Relaxed point defects in CsZn4B3O9 (P2/c)

Each is one defect in a periodic cell, named by the atoms that it adds and removes. Nearby atoms may have rearranged, and its site needn't be the most stable one. Unless it was free, the lattice is the bulk crystal's, which may come from another functional.

One O vacancy (B24Cs8O71Zn32), relaxed in r2SCAN:
135
Lattice="6.8613 -10.0289 0.0528 6.8613 10.0289 0.0528 13.0518 0 13.0387" pbc="T T T"
B 5.499 -5.779 0.584
O 8.713 -3.538 0.613
B 5.486 -0.759 0.613
B 12.348 -0.776 0.632
O 1.862 1.481 0.567
O 8.714 1.492 0.587
B 5.494 4.24 0.582
O 8.717 6.503 0.601
O 4.949 -4.502 0.783
O 4.898 0.503 0.816
O 11.801 0.505 0.82
O 4.942 5.517 0.779
Zn 8.275 -6.693 0.852
Zn 8.268 -1.68 0.865
Zn 8.267 3.343 0.859
Zn 8.248 8.353 0.87
O 6.491 -6.246 1.36
O 13.318 -1.254 1.429
O 6.493 -1.205 1.383
O 6.478 3.77 1.366
Zn 10.1 -4.314 1.737
Zn 10.096 0.731 1.711
Zn 10.112 5.768 1.732
Zn 3.212 0.741 1.77
O 9.52 -6.113 2.308
O 9.534 -1.067 2.295
O 9.513 3.97 2.293
O 9.47 8.967 2.321
Cs 13.545 -3.853 3.317
Cs 6.698 -3.809 3.299
O 10.152 -3.137 3.323
B 10.158 -1.751 3.312
Cs 6.614 1.213 3.321
Cs 13.507 1.276 3.269
O 10.125 1.887 3.305
B 10.123 3.274 3.312
O 10.132 6.912 3.34
B 10.061 -6.799 3.378
B 10.071 8.3 3.362
O 9.964 -8.183 3.452
O 10.785 -1.048 4.321
O 10.733 3.961 4.336
O 10.709 -6.088 4.362
O 10.608 9.014 4.41
Zn 10.177 -4.278 4.932
Zn 10.143 0.733 4.902
Zn 10.139 5.745 4.925
O 6.877 -1.249 5.211
Zn 16.646 0.692 5.207
O 13.782 3.766 5.231
O 13.717 -6.249 5.289
O 13.818 -0.922 5.309
Zn 11.934 -6.734 5.802
O 15.27 -4.495 5.829
Zn 12.056 -1.631 5.751
O 8.426 0.503 5.762
Zn 12 3.348 5.765
Zn 11.933 8.388 5.759
O 15.327 5.492 5.859
B 14.721 -5.776 6.044
O 11.607 -3.486 5.995
B 7.882 -0.778 5.966
O 11.51 1.509 6.036
B 14.788 4.201 6.013
O 11.515 6.523 6.047
B 14.849 -0.64 6.087
O 18.256 1.463 6.116
O 8.44 -1.508 7.01
O 15.336 3.418 7.02
O 15.271 -6.502 7.093
B 12.083 -4.219 7.082
O 15.367 -1.451 7.062
B 12.114 0.776 7.051
Zn 14.983 1.486 7.058
B 12.046 5.789 7.101
B 18.871 0.776 7.154
Zn 14.812 -8.357 7.342
O 11.497 -5.476 7.281
O 11.557 -0.495 7.297
O 11.499 4.507 7.289
Zn 14.844 -3.312 7.358
O 18.401 -0.526 7.397
Zn 14.81 6.682 7.353
O 13.178 1.236 7.727
O 13.063 -3.751 7.875
O 19.87 1.304 7.883
O 13.035 6.251 7.882
Zn 9.822 -0.734 8.138
Zn 16.653 -5.749 8.223
Zn 16.641 4.256 8.192
Zn 16.712 -0.737 8.3
O 16.064 -8.979 8.776
O 16.086 -3.941 8.784
O 16.097 1.059 8.755
O 16.062 6.056 8.783
Cs 13.287 3.735 9.742
B 16.651 -8.288 9.811
O 16.643 -6.901 9.82
B 16.657 -3.27 9.841
Cs 13.24 -1.171 9.806
B 16.651 1.746 9.806
O 16.661 3.134 9.811
B 16.653 6.754 9.81
O 16.66 8.143 9.799
O 16.642 -1.884 9.868
Cs 20.116 -1.209 9.856
Cs 20.067 3.807 9.855
O 17.252 -8.98 10.838
O 17.241 -3.967 10.868
O 17.209 1.058 10.866
O 17.237 6.072 10.853
Zn 16.651 -5.76 11.43
Zn 16.654 4.274 11.414
Zn 16.644 -0.73 11.472
Zn 23.512 -0.743 11.463
O 13.423 1.254 11.746
O 20.282 -3.779 11.783
O 20.239 1.201 11.802
O 20.275 6.257 11.783
Zn 18.489 -8.359 12.286
Zn 18.499 -3.342 12.296
O 14.928 -0.518 12.33
Zn 18.457 1.655 12.317
Zn 18.486 6.679 12.291
O 21.817 -5.529 12.37
O 21.816 -0.517 12.373
O 21.805 4.503 12.367
B 14.397 0.766 12.534
O 18.025 -6.514 12.566
B 21.259 -4.255 12.571
O 18.035 -1.494 12.584
O 24.896 -1.496 12.595
B 21.243 0.752 12.572
O 18.03 3.515 12.554
B 21.256 5.78 12.567
